Relaxed crystal structures

Mg2Cr3O8 (P63mc), relaxed in r2SCAN+U:
{"group": "P6_3mc", "cell": {"a": 5.783, "c": 9.324}, "sites": [["Mg", "2b", "1/3", "2/3", 0], ["Mg", "2b", "1/3", "2/3", 0.4022], ["Cr", "6c", 0.163, 0.837, 0.6787], ["O", "2a", 0, 0, 0.0691], ["O", "2b", "1/3", "2/3", 0.7903], ["O", "6c", 0.1631, 0.8369, 0.273], ["O", "6c", 0.4805, 0.5195, 0.5596]]}

BeCr3O6 (P21), relaxed in r2SCAN+U:
{"group": "P2_1", "cell": {"a": 7.287, "b": 4.467, "c": 5.763, "beta": 101.15}, "sites": [["Be", "2a", 0.281, 0.43, 0.1968], ["Cr", "2a", 0.1579, -0.0004, 0.9082], ["Cr", "2a", 0.1529, 0.9932, 0.4215], ["Cr", "2a", 0.5263, 1.0052, 0.2573], ["O", "2a", 0.2828, 0.7794, 0.1965], ["O", "2a", 0.2651, 0.7723, 0.6914], ["O", "2a", 0.3799, 0.2642, 0.9959], ["O", "2a", 0.3777, 0.2617, 0.4456], ["O", "2a", 0.0734, 0.2609, 0.143], ["O", "2a", 0.0539, 0.2323, 0.6393]]}

BeCr3O6 (Pmn21), relaxed in r2SCAN+U:
{"group": "Pmn2_1", "cell": {"a": 8.38, "b": 4.492, "c": 4.948}, "sites": [["Be", "2a", 0, 0.67, 0.15], ["Cr", "2a", 0, 0.2384, 0.5086], ["Cr", "4b", 0.1865, 0.2408, -0.0079], ["O", "2a", 0, 0.0204, 0.1624], ["O", "2a", 0, 0.4767, 0.8546], ["O", "4b", 0.1499, 0.5086, 0.31], ["O", "4b", 0.165, 0.028, 0.6562]]}

BeCr3O6 (Pmn21), relaxed in HSE06:
{"group": "Pmn2_1", "cell": {"a": 8.345, "b": 4.492, "c": 4.936}, "sites": [["Be", "2a", 0, 0.6696, 0.15], ["Cr", "2a", 0, 0.2354, 0.5073], ["Cr", "4b", 0.1857, 0.2431, 0.9896], ["O", "2a", 0, 0.0205, 0.1616], ["O", "2a", 0, 0.4753, 0.8521], ["O", "4b", 0.1492, 0.5069, 0.3093], ["O", "4b", 0.1636, 0.0332, 0.6493]]}

Cr7O12 (P1), relaxed in r2SCAN+U:
{"group": "P1", "cell": {"a": 5.312, "b": 4.928, "c": 7.26, "alpha": 89.94, "beta": 84.2, "gamma": 90.14}, "sites": [["Cr", "1a", 0.676, 0, 0.338], ["Cr", "1a", 0.2876, -0.0082, 0.6471], ["Cr", "1a", 0.6754, -0.0113, 0.8622], ["Cr", "1a", 0.7923, 0.4935, 0.646], ["Cr", "1a", 0.1935, 0.4817, 0.8556], ["Cr", "1a", 0.7964, 0.4942, 0.1514], ["Cr", "1a", 0.203, 0.4954, 0.3392], ["O", "1a", 0.5061, 0.3186, 0.2594], ["O", "1a", 0.3516, 0.8201, 0.4164], ["O", "1a", 0.6782, 0.8385, 0.0949], ["O", "1a", 0.487, 0.6872, 0.7554], ["O", "1a", 0.6406, 0.1395, 0.5941], ["O", "1a", 0.3448, 0.1461, 0.8859], ["O", "1a", -0.016, 0.7958, 0.7518], ["O", "1a", 0.8354, 0.3379, 0.9015], ["O", "1a", 0.142, 0.3416, 0.5927], ["O", "1a", -0.0292, 0.2055, 0.2641], ["O", "1a", 0.1451, 0.6087, 0.0955], ["O", "1a", 0.8485, 0.6624, 0.3986]]}

Cr7O12 (R3c), relaxed in r2SCAN+U:
{"group": "R3c", "cell": {"a": 9.854, "c": 13.487}, "sites": [["Cr", "6a", 0, 0, 0.342], ["Cr", "18b", 0.4991, -0.0048, 0.153], ["Cr", "18b", 0.488, 0.987, 0.3536], ["O", "18b", 0.838, -0.0019, 0.2608], ["O", "18b", 0.3432, -0.007, 0.2531], ["O", "18b", 0.8449, 0.4943, 0.2517], ["O", "18b", 0.3457, 0.4833, 0.2492]]}

Mn3Cr4O12 (R3c), relaxed in r2SCAN+U:
{"group": "R3c", "cell": {"a": 9.846, "c": 13.453}, "sites": [["Cr", "6a", 0, 0, 0.342], ["Cr", "18b", 0.4971, 0.9951, 0.1538], ["Mn", "18b", 0.4909, 0.9881, 0.3525], ["O", "18b", 0.8393, 0.9995, 0.2572], ["O", "18b", 0.3416, 0.991, 0.2526], ["O", "18b", 0.8478, 0.4938, 0.2522], ["O", "18b", 0.3431, 0.4839, 0.2492]]}

Mn2Cr5O12 (Cc), relaxed in r2SCAN+U:
{"group": "Cc", "cell": {"a": 10.596, "b": 9.866, "c": 7.247, "beta": 83.93}, "sites": [["Cr", "4a", 0.342, 0.2503, 0.342], ["Cr", "4a", 0.406, 0.4948, 0.6523], ["Cr", "4a", 0.9029, 0.5039, 0.6533], ["Cr", "4a", 0.1525, 0.75, 0.1582], ["Cr", "4a", 0.3484, 0.7539, 0.3675], ["Mn", "4a", 0.6035, 0.4902, 0.851], ["Mn", "4a", 0.1075, 0.5072, 0.8425], ["O", "4a", 0.1776, 0.1693, 0.4168], ["O", "4a", 0.3439, 0.1728, 0.099], ["O", "4a", 0.2577, 0.4098, 0.2555], ["O", "4a", 0.4305, 0.4186, 0.9024], ["O", "4a", 0.0817, 0.4296, 0.5934], ["O", "4a", 0.2485, 0.904, 0.2626], ["O", "4a", 0.4272, 0.9214, 0.8992], ["O", "4a", 0.8305, 0.1802, 0.097], ["O", "4a", 0.5001, 0.6496, 0.7588], ["O", "4a", 0.1804, 0.6625, 0.3871], ["O", "4a", 0.0802, 0.9371, 0.5932], ["O", "4a", 0.4916, 0.1472, 0.7618]]}

Mn2Cr5O12 (P-1), relaxed in r2SCAN+U:
{"group": "P-1", "cell": {"a": 5.437, "b": 6.978, "c": 11.208, "alpha": 110.85, "beta": 105.16, "gamma": 71.14}, "sites": [["Mn", "1a", 0, 0, 0], ["Mn", "1c", 0, 0.5, 0], ["Mn", "2i", 0.6774, 0.8224, 0.4261], ["Cr", "2i", 0.6726, 0.3233, 0.4222], ["Cr", "2i", 0.6229, 0.3383, 0.1612], ["Cr", "2i", 0.6307, 0.8312, 0.155], ["Cr", "2i", 0.052, 0.4906, 0.2689], ["Cr", "2i", 0.0544, -0.0104, 0.2616], ["O", "2i", 0.2663, 0.9679, 0.1445], ["O", "2i", 0.3134, 0.9702, 0.4115], ["O", "2i", 0.2568, 0.9916, 0.6595], ["O", "2i", 0.2427, 0.9722, 0.8935], ["O", "2i", 0.921, 0.2954, 0.3104], ["O", "2i", 0.9554, 0.3097, 0.5645], ["O", "2i", 0.9696, 0.3126, 0.8246], ["O", "2i", 0.9376, 0.3129, 0.0805], ["O", "2i", 0.6045, 0.6317, 0.488], ["O", "2i", 0.5885, 0.6421, 0.7256], ["O", "2i", 0.6376, 0.635, 0.9863], ["O", "2i", 0.6504, 0.6349, 0.2471]]}
